Relaxed structures from a DFT study of these cases:
- Si2Cl6 adsorbed on bare Cu(111)
- the reaction Si2Cl6 → Si(SiCl3)Cl2* + Cl* on bare Cu(111)
- the reaction Si2Cl6 → Si2Cl5* + Cl* on bare Cu(111)

They can include metastable forms and reference structures, such as a clean host or a free molecule. Learned potentials proposed many of the starting structures, and made any amorphous part.

A slab (Cl6Cu64Si2), relaxed in r2SCAN+rVV10 with the first 32 atoms held:
72
Lattice="10.07 0 0 -5.035 8.7209 0 0 0 25" pbc="T T F"
Cu 0 1.454 6
Cu 2.518 1.454 6
Cu 5.035 1.454 6
Cu 7.552 1.454 6
Cu -1.259 3.634 6
Cu 1.259 3.634 6
Cu 3.776 3.634 6
Cu 6.294 3.634 6
Cu -2.518 5.814 6
Cu 0 5.814 6
Cu 2.518 5.814 6
Cu 5.035 5.814 6
Cu -3.776 7.994 6
Cu -1.259 7.994 6
Cu 1.259 7.994 6
Cu 3.776 7.994 6
Cu 1.259 0.727 8.056
Cu 3.776 0.727 8.056
Cu 6.294 0.727 8.056
Cu 8.811 0.727 8.056
Cu 0 2.907 8.056
Cu 2.518 2.907 8.056
Cu 5.035 2.907 8.056
Cu 7.552 2.907 8.056
Cu -1.259 5.087 8.056
Cu 1.259 5.087 8.056
Cu 3.776 5.087 8.056
Cu 6.294 5.087 8.056
Cu -2.518 7.267 8.056
Cu 0 7.267 8.056
Cu 2.518 7.267 8.056
Cu 5.035 7.267 8.056
Cu 2.507 0.007 10.099
Cu 5.029 0.007 10.099
Cu 7.545 0.005 10.099
Cu 10.06 0.006 10.099
Cu 1.251 2.184 10.102
Cu 3.768 2.184 10.108
Cu 6.285 2.184 10.102
Cu 8.803 2.186 10.095
Cu -0.008 4.366 10.103
Cu 2.509 4.365 10.1
Cu 5.027 4.365 10.099
Cu 7.544 4.366 10.103
Cu -1.267 6.541 10.103
Cu 1.25 6.543 10.102
Cu 3.768 6.546 10.097
Cu 6.285 6.544 10.101
Cu -0.015 1.46 12.134
Cu 2.505 1.458 12.146
Cu 5.028 1.458 12.144
Cu 7.548 1.46 12.133
Cu -1.269 3.637 12.138
Cu 1.25 3.639 12.134
Cu 3.766 3.642 12.139
Cu 6.283 3.639 12.135
Cu -2.53 5.819 12.144
Cu -0.009 5.819 12.146
Cu 2.512 5.818 12.135
Cu 5.019 5.818 12.133
Cu -3.792 8.001 12.129
Cu -1.269 8 12.115
Cu 1.254 8 12.129
Cu 3.766 7.999 12.139
Cl 5.481 1.116 15.338
Cl 2.157 1.204 15.343
Cl -2.976 6.148 15.331
Cl 0.348 6.057 15.335
Si 3.801 0.449 16.282
Si -1.296 6.81 16.277
Cl 3.821 1.111 18.204
Cl -1.316 6.139 18.196

A slab (Cl6Cu64Si2), relaxed in r2SCAN+rVV10 with the first 32 atoms held:
72
Lattice="10.07 0 0 -5.035 8.7209 0 0 0 25" pbc="T T F"
Cu 0 1.454 6
Cu 2.518 1.454 6
Cu 5.035 1.454 6
Cu 7.552 1.454 6
Cu -1.259 3.634 6
Cu 1.259 3.634 6
Cu 3.776 3.634 6
Cu 6.294 3.634 6
Cu -2.518 5.814 6
Cu 0 5.814 6
Cu 2.518 5.814 6
Cu 5.035 5.814 6
Cu -3.776 7.994 6
Cu -1.259 7.994 6
Cu 1.259 7.994 6
Cu 3.776 7.994 6
Cu 1.259 0.727 8.056
Cu 3.776 0.727 8.056
Cu 6.294 0.727 8.056
Cu 8.811 0.727 8.056
Cu 0 2.907 8.056
Cu 2.518 2.907 8.056
Cu 5.035 2.907 8.056
Cu 7.552 2.907 8.056
Cu -1.259 5.087 8.056
Cu 1.259 5.087 8.056
Cu 3.776 5.087 8.056
Cu 6.294 5.087 8.056
Cu -2.518 7.267 8.056
Cu 0 7.267 8.056
Cu 2.518 7.267 8.056
Cu 5.035 7.267 8.056
Cu 0.002 0.001 10.086
Cu 2.51 0.013 10.103
Cu 5.025 0.02 10.104
Cu 7.546 0.011 10.106
Cu 1.267 2.185 10.109
Cu 6.289 2.183 10.112
Cu 8.801 2.176 10.106
Cu -0.007 4.362 10.086
Cu 2.506 4.364 10.092
Cu 5.043 4.352 10.103
Cu 7.531 4.358 10.112
Cu -1.27 6.546 10.077
Cu 1.263 6.538 10.097
Cu 3.77 6.538 10.088
Cu 6.271 6.535 10.111
Cu 3.781 2.198 10.151
Cu 0.016 1.444 12.113
Cu 1.228 3.642 12.138
Cu -1.252 3.652 12.096
Cu -2.523 5.826 12.123
Cu -0.027 5.825 12.107
Cu -3.783 7.99 12.126
Cu -1.275 7.982 12.108
Cu 1.24 7.977 12.096
Cu 3.799 7.996 12.105
Cu 5.016 1.442 12.175
Cu 7.606 1.428 12.161
Cu 2.513 1.455 12.185
Cu 3.742 3.694 12.167
Cu 6.296 3.651 12.184
Cu 2.5 5.834 12.155
Cu 5.016 5.809 12.182
Cl 6.407 2.066 14.022
Si 3.792 5 14.187
Cl 2.968 1.363 14.923
Cl 2.522 6.592 14.869
Cl 0.568 3.578 15.003
Si 2.588 3.348 15.409
Cl 5.499 5.292 15.356
Cl 2.841 3.508 17.423

A slab (Cl6Cu64Si2), relaxed in r2SCAN+rVV10 with the first 32 atoms held:
72
Lattice="10.07 0 0 -5.035 8.7209 0 0 0 25" pbc="T T F"
Cu 0 1.454 6
Cu 2.518 1.454 6
Cu 5.035 1.454 6
Cu 7.552 1.454 6
Cu -1.259 3.634 6
Cu 1.259 3.634 6
Cu 3.776 3.634 6
Cu 6.294 3.634 6
Cu -2.518 5.814 6
Cu 0 5.814 6
Cu 2.518 5.814 6
Cu 5.035 5.814 6
Cu -3.776 7.994 6
Cu -1.259 7.994 6
Cu 1.259 7.994 6
Cu 3.776 7.994 6
Cu 1.259 0.727 8.056
Cu 3.776 0.727 8.056
Cu 6.294 0.727 8.056
Cu 8.811 0.727 8.056
Cu 0 2.907 8.056
Cu 2.518 2.907 8.056
Cu 5.035 2.907 8.056
Cu 7.552 2.907 8.056
Cu -1.259 5.087 8.056
Cu 1.259 5.087 8.056
Cu 3.776 5.087 8.056
Cu 6.294 5.087 8.056
Cu -2.518 7.267 8.056
Cu 0 7.267 8.056
Cu 2.518 7.267 8.056
Cu 5.035 7.267 8.056
Cu 2.508 0.005 10.099
Cu 5.025 0.006 10.103
Cu 7.546 0.007 10.103
Cu 10.062 0.006 10.099
Cu 1.25 2.186 10.095
Cu 3.769 2.185 10.102
Cu 6.285 2.185 10.108
Cu 8.802 2.186 10.103
Cu -0.008 4.365 10.097
Cu 2.509 4.365 10.097
Cu 5.027 4.367 10.099
Cu 7.545 4.367 10.1
Cu -1.268 6.546 10.099
Cu 1.251 6.544 10.098
Cu 3.769 6.546 10.099
Cu 6.285 6.546 10.101
Cu -0.005 1.461 12.132
Cu 2.502 1.46 12.131
Cu 5.022 1.459 12.145
Cu 7.545 1.461 12.147
Cu -1.267 3.645 12.136
Cu 1.25 3.641 12.133
Cu 3.767 3.642 12.13
Cu 6.284 3.647 12.133
Cu -2.529 5.823 12.14
Cu -0.013 5.818 12.131
Cu 2.511 5.818 12.131
Cu 5.024 5.822 12.14
Cu -3.788 8.002 12.14
Cu -1.274 7.998 12.132
Cu 1.249 7.997 12.127
Cu 3.769 7.999 12.134
Cl 7.927 1.488 15.29
Cl 4.596 1.561 15.276
Cl 1.12 6.446 15.331
Si 6.248 1.13 16.395
Si 1.16 7.604 17.009
Cl 6.267 2.299 18.057
Cl 2.822 7.175 18.097
Cl -0.508 7.26 18.119

A slab (Cl6Cu64Si2), relaxed in r2SCAN+rVV10 with the first 32 atoms held:
72
Lattice="10.07 0 0 -5.035 8.7209 0 0 0 25" pbc="T T F"
Cu 0 1.454 6
Cu 2.518 1.454 6
Cu 5.035 1.454 6
Cu 7.552 1.454 6
Cu -1.259 3.634 6
Cu 1.259 3.634 6
Cu 3.776 3.634 6
Cu 6.294 3.634 6
Cu -2.518 5.814 6
Cu 0 5.814 6
Cu 2.518 5.814 6
Cu 5.035 5.814 6
Cu -3.776 7.994 6
Cu -1.259 7.994 6
Cu 1.259 7.994 6
Cu 3.776 7.994 6
Cu 1.259 0.727 8.056
Cu 3.776 0.727 8.056
Cu 6.294 0.727 8.056
Cu 8.811 0.727 8.056
Cu 0 2.907 8.056
Cu 2.518 2.907 8.056
Cu 5.035 2.907 8.056
Cu 7.552 2.907 8.056
Cu -1.259 5.087 8.056
Cu 1.259 5.087 8.056
Cu 3.776 5.087 8.056
Cu 6.294 5.087 8.056
Cu -2.518 7.267 8.056
Cu 0 7.267 8.056
Cu 2.518 7.267 8.056
Cu 5.035 7.267 8.056
Cu -0.007 0.012 10.106
Cu 2.52 0.002 10.086
Cu 5.029 0.013 10.104
Cu 7.543 0.02 10.106
Cu 1.248 2.176 10.106
Cu 3.785 2.183 10.108
Cu 8.807 2.183 10.111
Cu -2.51 4.353 10.108
Cu -0.021 4.357 10.111
Cu 2.51 4.363 10.086
Cu 5.022 4.364 10.084
Cu -1.282 6.535 10.111
Cu 1.248 6.546 10.078
Cu 3.781 6.538 10.098
Cu 6.288 6.539 10.088
Cu 6.297 2.198 10.151
Cu 2.532 1.445 12.114
Cu 3.745 3.641 12.131
Cu 1.267 3.652 12.098
Cu -0.006 5.826 12.122
Cu 2.491 5.822 12.109
Cu -3.755 7.997 12.104
Cu -1.265 7.99 12.126
Cu 1.246 7.98 12.111
Cu 3.761 7.976 12.098
Cu 0.053 1.43 12.162
Cu 7.533 1.444 12.176
Cu 5.029 1.453 12.187
Cu -1.26 3.652 12.184
Cu 6.253 3.695 12.164
Cu -2.539 5.814 12.187
Cu 5.02 5.829 12.151
Cl -1.154 2.068 14.022
Si 6.199 4.987 14.187
Cl 5.453 1.356 14.92
Cl 4.937 6.58 14.878
Cl 3.011 3.528 15.071
Cl -2.135 5.31 15.306
Si 5.04 3.328 15.433
Cl 5.34 3.481 17.44

A slab (Cl6Cu64Si2), relaxed in r2SCAN+rVV10 with the first 32 atoms held:
72
Lattice="10.07 0 0 -5.035 8.7209 0 0 0 25" pbc="T T F"
Cu 0 1.454 6
Cu 2.518 1.454 6
Cu 5.035 1.454 6
Cu 7.552 1.454 6
Cu -1.259 3.634 6
Cu 1.259 3.634 6
Cu 3.776 3.634 6
Cu 6.294 3.634 6
Cu -2.518 5.814 6
Cu 0 5.814 6
Cu 2.518 5.814 6
Cu 5.035 5.814 6
Cu -3.776 7.994 6
Cu -1.259 7.994 6
Cu 1.259 7.994 6
Cu 3.776 7.994 6
Cu 1.259 0.727 8.056
Cu 3.776 0.727 8.056
Cu 6.294 0.727 8.056
Cu 8.811 0.727 8.056
Cu 0 2.907 8.056
Cu 2.518 2.907 8.056
Cu 5.035 2.907 8.056
Cu 7.552 2.907 8.056
Cu -1.259 5.087 8.056
Cu 1.259 5.087 8.056
Cu 3.776 5.087 8.056
Cu 6.294 5.087 8.056
Cu -2.518 7.267 8.056
Cu 0 7.267 8.056
Cu 2.518 7.267 8.056
Cu 5.035 7.267 8.056
Cu 2.508 0.004 10.099
Cu 5.027 0.005 10.1
Cu 7.545 0.005 10.097
Cu 10.061 0.006 10.104
Cu 1.25 2.183 10.103
Cu 3.769 2.186 10.1
Cu 6.285 2.185 10.1
Cu 8.803 2.184 10.104
Cu -0.009 4.367 10.103
Cu 2.51 4.366 10.099
Cu 5.027 4.367 10.099
Cu 7.543 4.365 10.1
Cu -1.266 6.546 10.104
Cu 1.25 6.546 10.102
Cu 3.769 6.546 10.098
Cu 6.284 6.545 10.098
Cu -0.011 1.461 12.147
Cu 2.512 1.458 12.131
Cu 5.026 1.46 12.142
Cu 7.538 1.458 12.135
Cu -1.271 3.641 12.133
Cu 1.25 3.642 12.128
Cu 3.77 3.641 12.133
Cu 6.279 3.64 12.133
Cu -2.532 5.823 12.133
Cu -0.009 5.821 12.143
Cu 2.512 5.823 12.133
Cu 5.024 5.822 12.141
Cu -3.785 7.997 12.134
Cu -1.27 8.004 12.138
Cu 1.249 8.005 12.133
Cu 3.762 7.998 12.136
Cl 0.099 1.154 15.281
Cl 0.192 6.123 15.262
Cl 2.663 3.272 15.432
Cl 7.715 3.988 15.428
Si 0.902 2.73 16.298
Si -0.598 4.548 16.293
Cl 1.256 2.149 18.215
Cl -0.954 5.137 18.206

A slab (Cl6Cu64Si2), relaxed in r2SCAN+rVV10 with the first 32 atoms held:
72
Lattice="10.07 0 0 -5.035 8.7209 0 0 0 25" pbc="T T F"
Cu 0 1.454 6
Cu 2.518 1.454 6
Cu 5.035 1.454 6
Cu 7.552 1.454 6
Cu -1.259 3.634 6
Cu 1.259 3.634 6
Cu 3.776 3.634 6
Cu 6.294 3.634 6
Cu -2.518 5.814 6
Cu 0 5.814 6
Cu 2.518 5.814 6
Cu 5.035 5.814 6
Cu -3.776 7.994 6
Cu -1.259 7.994 6
Cu 1.259 7.994 6
Cu 3.776 7.994 6
Cu 1.259 0.727 8.056
Cu 3.776 0.727 8.056
Cu 6.294 0.727 8.056
Cu 8.811 0.727 8.056
Cu 0 2.907 8.056
Cu 2.518 2.907 8.056
Cu 5.035 2.907 8.056
Cu 7.552 2.907 8.056
Cu -1.259 5.087 8.056
Cu 1.259 5.087 8.056
Cu 3.776 5.087 8.056
Cu 6.294 5.087 8.056
Cu -2.518 7.267 8.056
Cu 0 7.267 8.056
Cu 2.518 7.267 8.056
Cu 5.035 7.267 8.056
Cu 5.01 0.001 10.1
Cu 7.552 0.002 10.09
Cu 10.06 0.005 10.113
Cu 1.257 2.186 10.112
Cu 3.753 2.191 10.127
Cu 6.28 2.188 10.077
Cu 8.81 2.18 10.09
Cu -2.53 4.381 10.099
Cu 0.01 4.362 10.112
Cu 2.523 4.358 10.108
Cu 5.015 4.373 10.124
Cu -3.759 6.545 10.096
Cu -1.265 6.546 10.115
Cu 1.264 6.531 10.112
Cu 3.771 6.539 10.112
Cu -2.514 8.705 10.097
Cu 5.041 1.46 12.122
Cu 7.518 1.474 12.099
Cu -1.286 3.621 12.085
Cu 1.255 3.612 12.15
Cu 6.293 3.625 12.12
Cu 0.033 5.797 12.121
Cu -3.794 8 12.14
Cu 1.254 8.025 12.085
Cu 2.514 1.401 12.172
Cu -0.043 1.487 12.163
Cu 3.815 3.612 12.196
Cu -2.522 5.788 12.193
Cu 2.537 5.831 12.152
Cu 5.079 5.841 12.164
Cu -1.243 8.014 12.198
Cu 3.725 8.014 12.165
Cl 2.508 4.359 13.998
Cl -1.051 6.417 14.013
Si 1.549 0.524 14.149
Si 5.335 7.112 14.143
Cl 0.043 1.909 14.755
Cl 3.389 7.727 14.76
Cl 2.913 0.615 15.692
Cl 5.929 5.873 15.678

A slab (Cl6Cu64Si2), relaxed in r2SCAN+rVV10 with the first 32 atoms held:
72
Lattice="10.07 0 0 -5.035 8.7209 0 0 0 25" pbc="T T F"
Cu 0 1.454 6
Cu 2.518 1.454 6
Cu 5.035 1.454 6
Cu 7.552 1.454 6
Cu -1.259 3.634 6
Cu 1.259 3.634 6
Cu 3.776 3.634 6
Cu 6.294 3.634 6
Cu -2.518 5.814 6
Cu 0 5.814 6
Cu 2.518 5.814 6
Cu 5.035 5.814 6
Cu -3.776 7.994 6
Cu -1.259 7.994 6
Cu 1.259 7.994 6
Cu 3.776 7.994 6
Cu 1.259 0.727 8.056
Cu 3.776 0.727 8.056
Cu 6.294 0.727 8.056
Cu 8.811 0.727 8.056
Cu 0 2.907 8.056
Cu 2.518 2.907 8.056
Cu 5.035 2.907 8.056
Cu 7.552 2.907 8.056
Cu -1.259 5.087 8.056
Cu 1.259 5.087 8.056
Cu 3.776 5.087 8.056
Cu 6.294 5.087 8.056
Cu -2.518 7.267 8.056
Cu 0 7.267 8.056
Cu 2.518 7.267 8.056
Cu 5.035 7.267 8.056
Cu 2.514 0.015 10.101
Cu 5.031 0.011 10.11
Cu 7.542 0.006 10.114
Cu 10.065 0.003 10.085
Cu -1.267 2.195 10.116
Cu 1.265 2.191 10.124
Cu 3.767 2.186 10.066
Cu 6.283 2.178 10.11
Cu 2.511 4.349 10.125
Cu -2.509 4.358 10.106
Cu -0.001 4.361 10.103
Cu 5.02 4.356 10.101
Cu -1.253 6.535 10.106
Cu 1.242 6.541 10.116
Cu 3.771 6.543 10.085
Cu 6.29 6.542 10.083
Cu -0.006 1.421 12.098
Cu 5.007 1.47 12.141
Cu 6.289 3.653 12.112
Cu -2.555 5.836 12.111
Cu 2.543 5.836 12.098
Cu 5.031 5.826 12.122
Cu -3.789 7.992 12.122
Cu -1.278 7.989 12.112
Cu 3.776 7.994 12.124
Cu 2.527 1.451 12.183
Cu 7.539 1.457 12.164
Cu -1.29 3.632 12.164
Cu 1.278 3.623 12.17
Cu 3.783 3.627 12.185
Cu -0.014 5.843 12.164
Cu 1.249 8.005 12.164
Cl 0.017 4.351 14.017
Si 3.965 2.063 14.162
Cl 7.558 1.909 14.974
Cl 0.869 7.762 14.982
Cl 2.334 1.092 15.093
Cl 3.986 3.966 15.083
Si 5.714 1.062 15.399
Cl 5.438 1.227 17.41

A slab (Cl6Cu64Si2), relaxed in r2SCAN+rVV10 with the first 32 atoms held:
72
Lattice="10.07 0 0 -5.035 8.7209 0 0 0 25" pbc="T T F"
Cu 0 1.454 6
Cu 2.518 1.454 6
Cu 5.035 1.454 6
Cu 7.553 1.454 6
Cu -1.259 3.634 6
Cu 1.259 3.634 6
Cu 3.776 3.634 6
Cu 6.294 3.634 6
Cu -2.517 5.814 6
Cu 0 5.814 6
Cu 2.517 5.814 6
Cu 5.035 5.814 6
Cu -3.776 7.994 6
Cu -1.259 7.994 6
Cu 1.259 7.994 6
Cu 3.776 7.994 6
Cu 1.259 0.727 8.056
Cu 3.776 0.727 8.056
Cu 6.294 0.727 8.056
Cu 8.811 0.727 8.056
Cu 0 2.907 8.056
Cu 2.517 2.907 8.056
Cu 5.035 2.907 8.056
Cu 7.552 2.907 8.056
Cu -1.259 5.087 8.056
Cu 1.259 5.087 8.056
Cu 3.776 5.087 8.056
Cu 6.294 5.087 8.056
Cu -2.518 7.267 8.056
Cu 0 7.267 8.056
Cu 2.518 7.267 8.056
Cu 5.035 7.267 8.056
Cu 2.509 0.003 10.098
Cu 5.026 0.004 10.097
Cu 7.545 0.005 10.099
Cu 10.062 0.005 10.102
Cu 1.25 2.182 10.099
Cu 3.769 2.186 10.101
Cu 6.286 2.185 10.099
Cu 8.804 2.185 10.109
Cu -0.011 4.366 10.099
Cu 2.512 4.367 10.102
Cu 5.026 4.365 10.102
Cu 7.545 4.365 10.102
Cu -1.268 6.546 10.099
Cu 1.252 6.546 10.101
Cu 3.768 6.545 10.102
Cu 6.284 6.544 10.094
Cu -0.008 1.457 12.146
Cu 2.51 1.454 12.129
Cu 5.029 1.455 12.134
Cu 7.54 1.457 12.139
Cu -1.27 3.642 12.145
Cu 1.248 3.639 12.116
Cu 3.767 3.638 12.143
Cu 6.283 3.638 12.134
Cu -2.531 5.824 12.133
Cu -0.013 5.824 12.13
Cu 2.507 5.821 12.143
Cu 5.027 5.82 12.137
Cu -3.785 7.994 12.132
Cu -1.268 8 12.139
Cu 1.248 8.004 12.135
Cu 3.765 7.999 12.134
Cl 0.365 1.22 15.313
Cl 3.646 3.1 15.349
Cl -1.289 4.102 15.32
Cl 1.993 5.984 15.356
Si 0.148 3.009 16.267
Si 2.196 4.183 16.288
Cl -0.445 2.663 18.181
Cl 2.759 4.501 18.216

A slab (Cl6Cu64Si2), relaxed in r2SCAN+rVV10 with the first 32 atoms held:
72
Lattice="10.07 0 0 -5.035 8.7209 0 0 0 25" pbc="T T F"
Cu 0 1.454 6
Cu 2.518 1.454 6
Cu 5.035 1.454 6
Cu 7.552 1.454 6
Cu -1.259 3.634 6
Cu 1.259 3.634 6
Cu 3.776 3.634 6
Cu 6.294 3.634 6
Cu -2.518 5.814 6
Cu 0 5.814 6
Cu 2.518 5.814 6
Cu 5.035 5.814 6
Cu -3.776 7.994 6
Cu -1.259 7.994 6
Cu 1.259 7.994 6
Cu 3.776 7.994 6
Cu 1.259 0.727 8.056
Cu 3.776 0.727 8.056
Cu 6.294 0.727 8.056
Cu 8.811 0.727 8.056
Cu 0 2.907 8.056
Cu 2.518 2.907 8.056
Cu 5.035 2.907 8.056
Cu 7.552 2.907 8.056
Cu -1.259 5.087 8.056
Cu 1.259 5.087 8.056
Cu 3.776 5.087 8.056
Cu 6.294 5.087 8.056
Cu -2.518 7.267 8.056
Cu 0 7.267 8.056
Cu 2.518 7.267 8.056
Cu 5.035 7.267 8.056
Cu -0.007 0.014 10.14
Cu 5.03 0.025 10.113
Cu 1.257 2.188 10.081
Cu 3.779 2.191 10.108
Cu 6.28 2.191 10.107
Cu 8.801 2.189 10.08
Cu 2.513 4.344 10.137
Cu 7.547 4.343 10.137
Cu -0.006 4.361 10.099
Cu 5.029 4.361 10.1
Cu -3.78 6.548 10.1
Cu -1.263 6.54 10.082
Cu 1.251 6.54 10.081
Cu 3.768 6.549 10.1
Cu -2.528 8.718 10.098
Cu 2.516 8.719 10.099
Cu 2.496 1.441 12.084
Cu 7.557 1.442 12.085
Cu -0.008 1.483 12.149
Cu -2.512 5.83 12.112
Cu -0.008 5.825 12.121
Cu 2.496 5.83 12.113
Cu 5.026 5.848 12.098
Cu -1.261 7.977 12.111
Cu 1.245 7.977 12.113
Cu 5.027 1.4 12.175
Cu -1.244 3.637 12.195
Cu 1.229 3.636 12.195
Cu 3.734 3.667 12.17
Cu 6.319 3.668 12.169
Cu -3.775 7.997 12.177
Cu 3.758 7.997 12.182
Cl 5.026 2.882 13.987
Si -0.015 2.667 14.179
Cl -3.382 8.194 14.968
Cl 3.38 8.179 14.964
Cl -1.666 3.577 15.123
Cl 1.637 3.582 15.12
Si -0.006 0.643 15.403
Cl -0.01 0.932 17.419
